Relaxed structures from a DFT study of N on O's site in amorphous InGaZnO4 of low density (5.24 g/cm³)

They can include metastable forms and reference structures, such as a clean host or a free molecule. Learned potentials proposed many of the starting structures, and made any amorphous part.

A periodic cell (Ga24In24NO95Zn24, charge +1), relaxed in r2SCAN:
168
Lattice="13.4899 0 0 0 13.4899 0 0 0 13.4899" pbc="T T T"
In 4.924 2.797 0.05
Ga 0.112 4.146 0.07
O 11.626 8.26 0.067
O 10.112 11.186 0.335
O 5.585 0.715 0.396
In 7.595 1.559 0.622
O 9.314 2.742 0.641
O 7.163 10.482 0.647
Zn 8.225 12.081 0.572
O 3.012 2.143 0.78
O 7.942 5.518 0.874
Ga 7.711 7.346 0.869
O 0.558 9.129 1.348
O 8.828 0.131 1.488
In 3.838 0.182 1.489
O 2.628 6.579 1.524
O 10.796 4.84 1.575
O 6.266 2.892 1.713
Zn 0.767 6.115 1.662
Ga 12.4 8.427 1.747
Zn 10.756 0.405 1.817
O 0.656 4.081 1.815
O 3.305 10.411 1.78
Zn 2.35 8.677 1.966
Ga 10.022 3.29 2.236
Ga 10.405 10.971 2.213
Ga 7.393 9.986 2.371
O 7.938 8.179 2.458
In 7.001 4.569 2.553
In 1.88 2.676 2.687
O 12.802 6.87 2.667
O 11.162 9.36 2.71
O 11.23 2.052 2.759
O 11.397 12.342 2.861
O 2.506 0.709 2.992
Ga 11.386 5.754 3.037
N 5.689 6.27 3.066
O 8.858 10.682 3.144
O 5.775 9.846 3.239
In 3.565 5.801 3.287
Ga 4.195 10.899 3.308
O 4.62 12.699 3.269
O 8.697 3.71 3.415
O 3.47 8.026 3.53
O 3.4 3.751 3.588
Ga 5.386 8.074 3.576
Zn 9.576 8.548 3.605
O 0.515 2.182 4.209
Ga 12.235 2.648 4.201
O 10.362 6.805 4.218
O 11.881 4.474 4.318
O 6.464 5.69 4.282
Ga 3.634 0.374 4.406
Zn 11.981 11.824 4.556
O 3.318 10.524 4.855
Zn 8.976 3.507 5.193
O 4.476 1.737 5.284
O 3.608 5.584 5.421
O 5.478 8.115 5.449
Zn 3.263 8.69 5.386
Ga 3.893 3.531 5.466
O 8.655 8.853 5.519
O 0.106 12.235 5.543
O 11.809 1.473 5.561
In 0.427 0.782 5.771
Zn 9.062 6.753 5.877
O 11.438 10.596 5.943
Zn 2.077 11.555 5.89
In 11.705 5.92 5.975
O 2.718 13.381 5.95
O 9.819 4.952 6.219
In 5.475 6.029 6.254
O 5.551 3.95 6.417
Ga 6.995 8.65 6.375
O 2.427 3.583 6.631
Ga 10.186 9.432 6.55
Zn 1.987 5.616 6.663
O 2.505 7.691 6.749
O 8.804 2.532 6.759
O 0.019 5.807 6.813
Zn 10.51 1.385 6.919
O 7.383 6.83 6.923
O 10.718 7.677 6.929
Zn 4.286 0.796 7.032
Zn 13.066 10.997 7.105
O 1.441 10.467 7.321
O 6.176 0.74 7.575
In 6.798 2.768 7.57
O 0.557 1.438 7.672
O 6.43 9.572 7.814
Ga 9.79 4.115 7.907
Ga 1.724 8.8 7.95
Ga 1.981 2.556 8.069
O 10.238 0.054 8.212
O 9.601 10.113 8.16
O 11.008 2.772 8.469
O 5.133 6.613 8.489
Zn 10.564 11.764 8.458
O 3.461 1.588 8.588
O 8.051 4.335 8.604
Zn 13.391 6.373 8.631
O 10.826 5.521 8.667
O 2.061 5.728 8.732
O 0.151 8.302 8.736
Zn 10.493 7.44 8.89
O 12.338 11.177 8.862
Zn 12.91 2.207 9.046
In 7.168 6.266 9.032
Zn 5.045 8.915 9.018
Ga 6.872 0.084 9.13
Ga 3.495 6.649 9.321
O 3.13 8.563 9.374
In 7.931 9.709 9.354
O 5.844 3.112 9.506
O 8.665 7.615 9.549
O 7.614 11.947 9.517
O 1.111 3.113 9.592
O 8.102 1.343 9.77
In 10.201 1.233 9.955
Ga 4.584 1.885 9.998
In 12.7 9.649 10.117
O 5.397 0.23 10.3
Zn 11.217 4.586 10.285
O 13.016 5.589 10.41
O 6.325 8.717 10.417
O 12.182 1.303 10.602
In 7.71 3.273 10.566
In 1.485 4.844 10.624
O 11.116 8.306 10.649
O 9.845 3.24 11.04
O 7.513 5.501 11.013
Ga 8.467 12.15 11.129
O 3.043 6.34 11.153
Zn 2.212 8.346 11.199
O 10.161 12.818 11.153
Zn 9.014 6.844 11.342
O 8.598 10.297 11.393
O 0.352 8.518 11.525
O 3.872 2.207 11.67
O 10.569 5.794 11.87
In 12.378 6.99 11.975
O 12.083 10.7 12.042
O 5.192 10.849 12.127
In 5.427 12.913 12.196
O 1.576 10.926 12.278
Ga 12.57 1.423 12.355
O 1.538 3.82 12.429
In 6.673 9.351 12.363
Zn 1.502 12.722 12.433
O 7.54 13.014 12.441
O 0.906 0.963 12.464
Ga 2.273 2.172 12.536
O 6.861 3.052 12.507
In 10.251 9.394 12.464
Ga 11.185 12.22 12.576
In 6.594 5.224 12.794
O 8.588 8.052 12.865
O 3.131 8.57 12.886
O 12.214 3.122 12.978
In 10.291 4.105 12.991
Zn 0.195 9.8 13.052
In 3.814 6.696 13.225
In 3.45 10.592 13.209
O 3.397 12.783 13.159
O 0.015 5.944 13.345
O 4.684 4.868 13.401
O 6.019 7.444 13.41
O 11.795 0.178 13.487

A periodic cell (Ga24In24NO95Zn24, charge +1), relaxed in HSE06:
168
Lattice="13.4899 0 0 0 13.4899 0 0 0 13.4899" pbc="T T T"
In 4.924 2.813 0.021
Ga 0.117 4.136 0.051
O 11.633 8.267 0.059
O 10.112 11.185 0.343
O 5.589 0.736 0.377
In 7.58 1.582 0.643
O 9.288 2.768 0.637
Zn 8.223 12.086 0.575
O 7.178 10.468 0.656
O 3.024 2.161 0.764
O 7.908 5.533 0.88
Ga 7.706 7.359 0.858
O 0.548 9.134 1.358
In 3.86 0.213 1.483
O 8.81 0.153 1.482
O 2.641 6.573 1.528
O 10.782 4.835 1.581
Zn 0.777 6.1 1.638
O 6.245 2.916 1.696
Ga 12.398 8.42 1.743
Zn 10.746 0.395 1.833
O 0.675 4.065 1.787
O 3.312 10.398 1.784
Zn 2.342 8.68 1.978
Ga 9.992 3.298 2.236
Ga 10.398 10.959 2.218
Ga 7.394 9.978 2.379
In 6.983 4.579 2.544
O 7.945 8.177 2.45
O 12.807 6.86 2.645
In 1.88 2.683 2.694
O 11.149 9.344 2.7
O 11.186 2.056 2.772
O 11.39 12.325 2.868
O 2.547 0.743 2.982
Ga 11.404 5.741 3.03
N 5.682 6.266 3.093
O 8.848 10.694 3.14
O 5.772 9.836 3.234
O 4.62 12.704 3.249
In 3.57 5.807 3.297
Ga 4.201 10.904 3.303
O 8.665 3.713 3.409
O 3.466 8.016 3.536
O 3.367 3.773 3.605
Ga 5.376 8.072 3.59
Zn 9.579 8.517 3.601
O 0.492 2.146 4.179
Ga 12.22 2.638 4.193
O 10.396 6.789 4.228
O 11.897 4.467 4.311
O 6.432 5.677 4.275
Ga 3.66 0.387 4.4
Zn 11.991 11.804 4.561
O 3.32 10.526 4.842
Zn 8.958 3.528 5.191
O 4.486 1.751 5.285
O 3.619 5.592 5.428
Zn 3.251 8.695 5.378
Ga 3.894 3.538 5.474
O 5.491 8.11 5.457
O 8.664 8.84 5.526
O 0.112 12.246 5.546
O 11.798 1.482 5.566
In 0.393 0.785 5.763
Zn 9.081 6.755 5.912
Zn 2.098 11.566 5.897
O 2.761 13.375 5.937
In 11.707 5.919 5.952
O 11.449 10.581 5.953
O 9.835 4.946 6.224
In 5.479 6.028 6.255
O 5.551 3.958 6.43
Ga 7.003 8.643 6.381
O 2.428 3.587 6.628
Ga 10.191 9.427 6.557
O 8.778 2.535 6.747
Zn 1.982 5.625 6.662
O 2.487 7.709 6.746
O 0.003 5.823 6.804
Zn 10.476 1.383 6.915
O 7.38 6.821 6.926
O 10.72 7.671 6.933
Zn 4.294 0.776 7.03
Zn 13.085 10.993 7.115
O 1.464 10.482 7.332
O 6.183 0.74 7.59
In 6.786 2.765 7.568
O 0.571 1.427 7.654
O 6.444 9.569 7.813
Ga 9.784 4.106 7.91
Ga 1.738 8.816 7.96
Ga 1.985 2.551 8.056
O 10.248 0.05 8.218
O 9.592 10.11 8.156
O 10.995 2.763 8.463
O 5.146 6.606 8.514
Zn 10.571 11.756 8.454
O 3.465 1.593 8.581
O 8.043 4.319 8.604
Zn 13.414 6.4 8.622
O 10.782 5.514 8.686
O 2.069 5.743 8.732
O 0.166 8.326 8.744
Zn 10.469 7.431 8.895
O 12.338 11.158 8.868
Zn 12.914 2.184 9.032
In 7.176 6.242 9.025
Zn 5.055 8.936 9.03
Ga 6.876 0.085 9.144
Ga 3.504 6.655 9.332
O 3.14 8.564 9.375
In 7.933 9.715 9.358
O 5.859 3.081 9.508
O 7.62 11.949 9.521
O 1.1 3.133 9.554
O 8.64 7.611 9.553
O 8.11 1.329 9.799
In 10.205 1.229 9.951
Ga 4.585 1.871 9.993
In 12.688 9.639 10.126
O 5.394 0.218 10.308
Zn 11.21 4.6 10.292
O 13.02 5.607 10.401
O 6.328 8.785 10.431
O 12.175 1.31 10.603
In 7.713 3.26 10.569
In 1.476 4.846 10.6
O 11.114 8.299 10.653
O 9.842 3.238 11.043
O 7.511 5.493 11.008
Ga 8.472 12.146 11.13
O 3.029 6.34 11.152
Zn 2.207 8.338 11.208
O 10.155 12.829 11.171
Zn 9.012 6.836 11.347
O 8.617 10.297 11.391
O 0.343 8.521 11.525
O 3.867 2.21 11.657
O 10.574 5.783 11.887
In 12.376 6.99 11.976
O 12.069 10.698 12.043
O 5.188 10.855 12.172
In 5.429 12.907 12.201
O 1.586 10.928 12.304
Ga 12.577 1.407 12.352
O 1.522 3.813 12.391
In 6.677 9.369 12.373
Zn 1.535 12.729 12.441
O 7.528 12.983 12.438
O 0.916 0.966 12.45
Ga 2.275 2.179 12.531
O 6.86 3.063 12.503
In 10.254 9.394 12.467
Ga 11.178 12.216 12.582
In 6.603 5.227 12.785
O 8.598 8.054 12.865
O 3.144 8.567 12.883
O 12.218 3.103 12.983
In 10.311 4.081 12.985
Zn 0.192 9.803 13.052
In 3.82 6.702 13.225
In 3.447 10.586 13.225
O 3.413 12.781 13.184
O -0.001 5.928 13.336
O 4.691 4.881 13.352
O 6.025 7.457 13.397
O 11.806 0.167 13.484

A periodic cell (Ga24In24NO95Zn24, net moment 1 μB), relaxed in r2SCAN:
168
Lattice="13.4899 0 0 0 13.4899 0 0 0 13.4899" pbc="T T T"
In 4.921 2.823 0.093
Ga 0.113 4.152 0.056
O 11.628 8.283 0.064
O 10.106 11.215 0.328
O 5.605 0.751 0.475
O 9.407 2.678 0.617
Zn 8.216 12.133 0.567
O 7.19 10.504 0.656
In 7.594 1.667 0.792
O 3.003 2.159 0.808
O 8.001 5.546 0.911
Ga 7.727 7.366 0.871
O 0.557 9.147 1.349
In 3.835 0.197 1.521
O 8.811 0.153 1.537
O 2.61 6.603 1.497
O 10.808 4.827 1.587
Zn 0.758 6.124 1.639
O 6.265 3.065 1.729
Ga 12.4 8.44 1.743
Zn 10.762 0.425 1.805
O 0.654 4.089 1.8
O 3.291 10.408 1.793
Zn 2.352 8.669 1.958
Ga 10.077 3.248 2.238
Ga 10.398 10.989 2.201
Ga 7.396 10.001 2.376
O 7.912 8.182 2.481
O 11.351 2.053 2.712
In 1.829 2.663 2.708
In 7.084 4.69 2.711
O 12.809 6.884 2.657
O 11.165 9.381 2.702
N 5.599 6.28 2.758
O 11.391 12.357 2.851
O 2.465 0.69 2.999
Ga 11.418 5.739 3.043
O 5.767 9.824 3.217
O 8.865 10.679 3.157
O 8.672 3.433 3.339
In 3.544 5.787 3.251
Ga 4.191 10.874 3.324
O 4.588 12.684 3.296
O 3.496 8.006 3.523
Ga 5.429 8.023 3.502
O 3.333 3.756 3.598
Zn 9.589 8.575 3.611
Ga 12.219 2.662 4.237
O 10.362 6.806 4.18
O 0.507 2.188 4.26
O 11.917 4.495 4.334
Ga 3.581 0.353 4.425
Zn 11.946 11.835 4.556
O 7.316 5.332 4.737
O 3.345 10.482 4.884
Zn 8.634 3.724 5.185
O 4.404 1.736 5.283
O 3.757 5.582 5.382
O 5.615 7.986 5.357
Zn 3.303 8.627 5.37
Ga 3.862 3.54 5.476
Zn 8.772 6.505 5.474
O 8.701 8.745 5.501
O 0.099 12.209 5.526
O 11.775 1.445 5.555
In 0.376 0.755 5.786
O 11.385 10.621 5.938
Zn 2.075 11.517 5.894
In 11.652 5.992 6.005
O 2.705 13.342 5.979
In 5.7 5.896 6.14
O 9.829 4.973 6.208
Ga 7.049 8.6 6.388
O 5.489 3.868 6.497
Ga 10.204 9.36 6.542
O 2.395 3.643 6.626
O 8.735 2.585 6.713
Zn 2.001 5.643 6.673
O 2.487 7.658 6.717
O 0.005 5.8 6.801
Zn 10.399 1.426 6.854
Zn 4.248 0.805 7.044
O 7.423 6.84 7.021
O 10.973 7.767 7.024
Zn 13.042 10.942 7.072
O 1.415 10.422 7.302
O 6.127 0.716 7.593
In 6.799 2.733 7.628
O 0.552 1.46 7.663
O 6.422 9.564 7.772
Ga 9.761 4.128 7.871
Ga 1.736 8.766 7.949
Ga 1.953 2.605 8.064
O 9.541 10.111 8.098
O 10.219 0.056 8.153
Zn 10.528 11.753 8.341
O 10.966 2.764 8.433
O 3.437 1.641 8.595
O 8.043 4.328 8.639
Zn 13.343 6.373 8.604
O 5.154 6.643 8.561
O 10.796 5.517 8.672
O 2.081 5.713 8.738
O 0.191 8.282 8.783
O 12.292 11.152 8.82
Zn 10.467 7.441 8.879
Zn 12.865 2.234 9.004
Zn 5.066 8.836 8.974
Ga 6.836 0.07 9.145
In 7.174 6.254 9.079
Ga 3.51 6.627 9.347
In 7.915 9.712 9.339
O 3.13 8.55 9.355
O 7.602 11.945 9.508
O 1.056 3.146 9.575
O 5.838 3.108 9.555
O 8.663 7.627 9.592
O 8.079 1.353 9.728
In 10.186 1.223 9.909
Ga 4.564 1.891 10.016
In 12.689 9.65 10.098
O 5.369 0.228 10.319
Zn 11.184 4.595 10.287
O 12.991 5.61 10.4
O 6.314 8.775 10.424
O 12.169 1.3 10.568
In 7.712 3.268 10.602
In 1.455 4.866 10.619
O 11.113 8.32 10.659
O 9.846 3.235 11.04
O 7.517 5.497 11.071
Ga 8.458 12.148 11.119
O 10.143 12.841 11.145
O 3.006 6.361 11.169
Zn 2.201 8.346 11.181
Zn 9.006 6.853 11.373
O 8.604 10.303 11.381
O 0.347 8.547 11.534
O 3.88 2.176 11.708
O 10.565 5.804 11.883
In 12.371 7.009 11.966
O 12.08 10.725 12.03
O 5.2 10.891 12.177
In 5.431 12.961 12.241
Ga 12.556 1.438 12.32
O 1.57 10.962 12.311
O 1.549 3.836 12.422
In 6.678 9.383 12.369
O 7.531 13.005 12.427
O 0.899 0.992 12.463
In 10.256 9.417 12.452
Zn 1.499 12.754 12.467
Ga 2.276 2.188 12.56
O 6.881 3.038 12.552
Ga 11.176 12.242 12.558
O 12.221 3.143 12.932
In 6.63 5.188 12.878
O 8.595 8.086 12.88
O 3.143 8.594 12.862
In 10.291 4.114 12.997
Zn 0.185 9.822 13.052
In 3.835 6.723 13.213
In 3.447 10.611 13.22
O 3.401 12.811 13.188
O 4.664 4.876 13.303
O 0.003 5.948 13.329
O 6.03 7.465 13.427
O 11.798 0.194 13.467

A periodic cell (Ga24In24NO95Zn24, net moment 1 μB), relaxed in HSE06:
168
Lattice="13.4899 0 0 0 13.4899 0 0 0 13.4899" pbc="T T T"
Ga 0.109 4.137 0.041
In 4.925 2.839 0.071
O 11.623 8.284 0.058
O 10.11 11.218 0.34
O 5.609 0.769 0.459
O 9.38 2.704 0.605
Zn 8.222 12.146 0.565
O 7.214 10.501 0.666
In 7.582 1.687 0.816
O 3.017 2.175 0.794
O 7.966 5.564 0.911
Ga 7.714 7.381 0.858
O 0.539 9.155 1.353
In 3.853 0.226 1.514
O 8.802 0.176 1.533
O 2.609 6.594 1.5
O 10.794 4.823 1.592
Zn 0.755 6.104 1.619
O 6.25 3.076 1.722
Ga 12.393 8.433 1.738
Zn 10.765 0.411 1.821
O 0.663 4.067 1.776
O 3.282 10.408 1.801
Zn 2.338 8.673 1.95
Ga 10.061 3.246 2.225
Ga 10.391 10.978 2.208
Ga 7.396 10.001 2.384
O 7.91 8.186 2.47
O 12.807 6.875 2.637
O 11.327 2.054 2.714
In 1.827 2.667 2.712
In 7.087 4.691 2.692
O 11.152 9.367 2.693
N 5.592 6.279 2.764
O 11.389 12.335 2.862
O 2.502 0.721 2.992
Ga 11.427 5.73 3.038
In 3.544 5.789 3.245
O 5.756 9.826 3.196
O 8.859 10.684 3.161
O 8.654 3.414 3.32
Ga 4.187 10.885 3.319
O 4.589 12.692 3.277
O 3.49 7.995 3.519
Ga 5.413 8.035 3.496
O 3.296 3.777 3.61
Zn 9.584 8.554 3.607
O 0.488 2.157 4.237
Ga 12.21 2.662 4.226
O 10.383 6.795 4.184
O 11.934 4.493 4.328
Ga 3.607 0.367 4.42
Zn 11.967 11.802 4.56
O 7.35 5.327 4.704
O 3.339 10.477 4.869
Zn 8.636 3.71 5.168
O 4.407 1.754 5.285
O 5.646 7.975 5.335
O 3.793 5.588 5.364
Zn 3.266 8.626 5.352
Ga 3.865 3.553 5.479
Zn 8.795 6.495 5.486
O 8.711 8.725 5.514
O 0.106 12.222 5.537
O 11.761 1.463 5.556
In 0.329 0.761 5.779
O 11.406 10.592 5.946
Zn 2.102 11.526 5.912
In 5.747 5.875 6.048
In 11.654 5.982 6
O 2.767 13.325 5.972
O 9.845 4.951 6.203
Ga 7.054 8.582 6.392
O 5.506 3.878 6.489
Ga 10.212 9.348 6.549
O 2.41 3.667 6.636
O 8.713 2.58 6.705
Zn 2 5.658 6.694
O 2.472 7.669 6.719
O 13.481 5.809 6.803
Zn 10.372 1.417 6.854
Zn 4.259 0.784 7.045
O 7.398 6.811 7.014
O 10.96 7.746 7.022
Zn 13.064 10.932 7.088
O 1.44 10.426 7.311
O 6.137 0.72 7.608
O 0.57 1.459 7.639
In 6.789 2.733 7.623
O 6.436 9.547 7.769
Ga 9.755 4.113 7.867
Ga 1.751 8.774 7.97
Ga 1.962 2.608 8.053
O 9.541 10.104 8.097
O 10.228 0.05 8.161
Zn 10.538 11.744 8.344
O 10.957 2.753 8.427
O 3.443 1.648 8.589
O 8.037 4.307 8.637
Zn 13.354 6.401 8.602
O 10.757 5.506 8.679
O 5.167 6.682 8.687
O 2.089 5.735 8.76
O 0.191 8.307 8.78
O 12.297 11.138 8.831
Zn 10.434 7.427 8.877
Zn 12.872 2.213 8.99
Zn 5.085 8.823 9
In 7.176 6.22 9.068
Ga 6.841 0.075 9.16
In 7.917 9.725 9.338
Ga 3.506 6.64 9.402
O 3.121 8.556 9.379
O 1.048 3.165 9.541
O 7.615 11.953 9.508
O 5.854 3.08 9.552
O 8.628 7.621 9.585
O 8.09 1.338 9.761
In 10.192 1.222 9.905
Ga 4.565 1.882 10.013
In 12.669 9.636 10.103
O 5.367 0.221 10.329
Zn 11.168 4.61 10.29
O 12.985 5.625 10.395
O 6.323 8.881 10.447
O 12.166 1.306 10.567
In 7.715 3.254 10.606
In 1.433 4.866 10.607
O 11.103 8.31 10.662
O 9.843 3.234 11.039
O 7.519 5.486 11.065
Ga 8.469 12.15 11.116
O 2.971 6.362 11.202
Zn 2.19 8.36 11.212
O 10.141 12.859 11.164
Zn 8.997 6.853 11.371
O 8.634 10.311 11.378
O 0.326 8.549 11.535
O 3.878 2.193 11.696
O 10.56 5.797 11.896
In 12.36 7.007 11.969
O 12.063 10.722 12.029
O 5.194 10.902 12.238
In 5.433 12.958 12.247
Ga 12.567 1.423 12.315
O 1.581 10.96 12.325
O 0.911 0.993 12.444
O 1.527 3.824 12.392
In 6.687 9.414 12.385
O 7.52 12.976 12.42
O 6.875 3.054 12.55
In 10.257 9.417 12.455
Zn 1.531 12.758 12.461
Ga 2.281 2.194 12.556
Ga 11.171 12.239 12.563
O 12.221 3.121 12.938
In 6.634 5.195 12.862
O 8.599 8.092 12.877
O 3.14 8.594 12.891
In 10.308 4.095 12.985
Zn 0.177 9.831 13.048
In 3.834 6.727 13.218
In 3.44 10.612 13.241
O 3.411 12.817 13.207
O 4.678 4.893 13.291
O 13.468 5.928 13.321
O 6.029 7.484 13.414
O 11.816 0.181 13.463

A periodic cell (Ga24In24NO95Zn24, charge -1), relaxed in r2SCAN:
168
Lattice="13.4899 0 0 0 13.4899 0 0 0 13.4899" pbc="T T T"
In 4.898 2.905 0.029
O 11.672 8.303 0.037
O 10.119 11.228 0.286
O 5.61 0.786 0.407
Zn 8.204 12.143 0.546
O 9.387 2.671 0.568
In 4.301 6.797 0.579
O 7.214 10.485 0.586
In 7.544 1.729 0.806
O 3.006 2.173 0.767
Ga 7.864 7.366 0.802
O 7.97 5.536 0.866
O 0.511 9.202 1.402
In 3.878 0.217 1.49
O 8.764 0.181 1.5
O 10.76 4.839 1.552
O 6.186 3.113 1.702
O 0.596 4.007 1.749
Zn 0.654 6.034 1.699
O 2.459 6.533 1.722
Ga 12.373 8.447 1.747
Zn 10.713 0.45 1.774
O 3.243 10.487 1.826
Zn 2.302 8.688 1.958
Ga 9.971 3.289 2.208
Ga 10.37 11.009 2.17
Ga 7.388 9.972 2.312
O 7.975 8.175 2.423
N 5.367 6.377 2.486
O 11.228 2.078 2.709
In 1.851 2.674 2.682
In 6.898 4.82 2.679
O 12.724 6.884 2.656
O 11.122 9.397 2.684
O 11.371 12.376 2.817
O 2.52 0.714 2.976
Ga 11.342 5.732 3.03
O 8.811 10.754 3.08
O 5.767 9.796 3.157
O 8.54 3.507 3.26
Ga 4.226 10.891 3.312
O 4.648 12.706 3.263
In 3.475 5.827 3.418
Ga 5.379 7.987 3.471
O 3.455 8.107 3.545
O 3.32 3.757 3.644
Zn 9.58 8.576 3.604
O 0.464 2.165 4.168
Ga 12.181 2.667 4.183
O 10.299 6.789 4.172
O 11.913 4.502 4.299
Ga 3.639 0.362 4.395
Zn 11.971 11.845 4.509
O 7.237 5.324 4.73
O 3.421 10.584 4.916
Zn 8.531 3.702 5.124
O 4.493 1.718 5.265
O 5.661 7.961 5.313
Zn 3.191 8.742 5.341
Zn 8.741 6.435 5.419
O 11.768 1.461 5.525
Ga 3.881 3.5 5.488
O 3.727 5.572 5.479
O 8.748 8.831 5.452
O 0.114 12.234 5.482
In 0.371 0.784 5.733
O 11.442 10.623 5.898
Zn 2.085 11.578 5.881
O 2.713 13.399 5.94
In 11.633 5.955 6.009
O 9.817 4.915 6.15
In 5.681 5.921 6.21
Ga 7.098 8.611 6.299
O 5.484 3.867 6.498
Ga 10.252 9.371 6.506
O 8.706 2.55 6.645
O 2.366 3.552 6.567
Zn 1.977 5.62 6.616
O 2.309 7.693 6.559
Zn 10.38 1.416 6.813
O 13.473 5.721 6.787
Zn 4.267 0.782 7.019
O 7.494 6.869 6.975
O 11.017 7.771 6.981
Zn 13.07 10.951 7.048
O 1.444 10.47 7.28
O 6.14 0.687 7.571
O 0.542 1.4 7.643
In 6.792 2.712 7.594
O 6.507 9.601 7.681
Ga 9.747 4.115 7.826
Ga 1.794 8.804 7.913
Ga 1.953 2.544 8.023
O 10.253 0.047 8.127
O 9.635 10.119 8.083
O 10.957 2.755 8.386
Zn 10.618 11.759 8.37
O 5.189 6.572 8.457
O 3.443 1.6 8.574
O 8.031 4.314 8.584
O 10.776 5.507 8.622
O 2.109 5.73 8.618
Zn 13.454 6.396 8.563
Zn 10.54 7.45 8.841
O 0.256 8.299 8.768
O 12.372 11.142 8.83
Zn 5.122 8.916 8.85
Zn 12.86 2.232 8.952
In 7.21 6.285 9.031
Ga 6.846 0.054 9.126
O 3.266 8.584 9.121
Ga 3.512 6.708 9.259
In 7.98 9.709 9.262
O 1.057 3.137 9.509
O 5.85 3.066 9.526
O 8.73 7.632 9.544
O 7.627 11.932 9.463
O 8.092 1.332 9.709
In 10.199 1.223 9.877
Ga 4.572 1.859 9.992
In 12.818 9.634 10.105
Zn 11.229 4.596 10.227
O 5.372 0.193 10.295
O 6.367 8.783 10.316
O 13.036 5.609 10.354
O 12.185 1.296 10.531
In 1.524 4.853 10.524
In 7.724 3.261 10.56
O 11.2 8.323 10.622
O 9.862 3.228 10.987
O 7.585 5.5 10.997
O 3.009 6.33 11.027
Ga 8.48 12.131 11.074
O 10.164 12.828 11.103
Zn 9.075 6.843 11.309
O 8.647 10.286 11.324
O 0.413 8.501 11.609
O 3.877 2.168 11.669
O 10.611 5.773 11.839
Zn 2.17 7.856 11.782
In 12.392 6.984 11.946
O 12.126 10.743 12.003
O 5.176 10.834 12.142
In 5.427 12.921 12.218
Ga 12.577 1.428 12.283
O 1.526 3.786 12.325
In 6.733 9.396 12.272
O 0.912 0.939 12.438
In 10.317 9.43 12.396
O 1.601 10.908 12.382
O 7.521 12.946 12.374
Ga 2.274 2.159 12.522
O 6.877 3.072 12.507
Ga 11.19 12.251 12.532
Zn 1.54 12.707 12.498
In 6.638 5.23 12.77
O 8.737 8.066 12.82
O 12.23 3.133 12.885
In 10.303 4.084 12.949
Zn 0.155 9.828 13.088
O 4.658 4.961 13.165
O 3.437 12.776 13.182
O 0.026 5.943 13.32
O 6.217 7.535 13.316
O 3.22 8.426 13.295
In 3.474 10.533 13.254
O 11.788 0.211 13.439
Ga 0.139 4.14 13.474
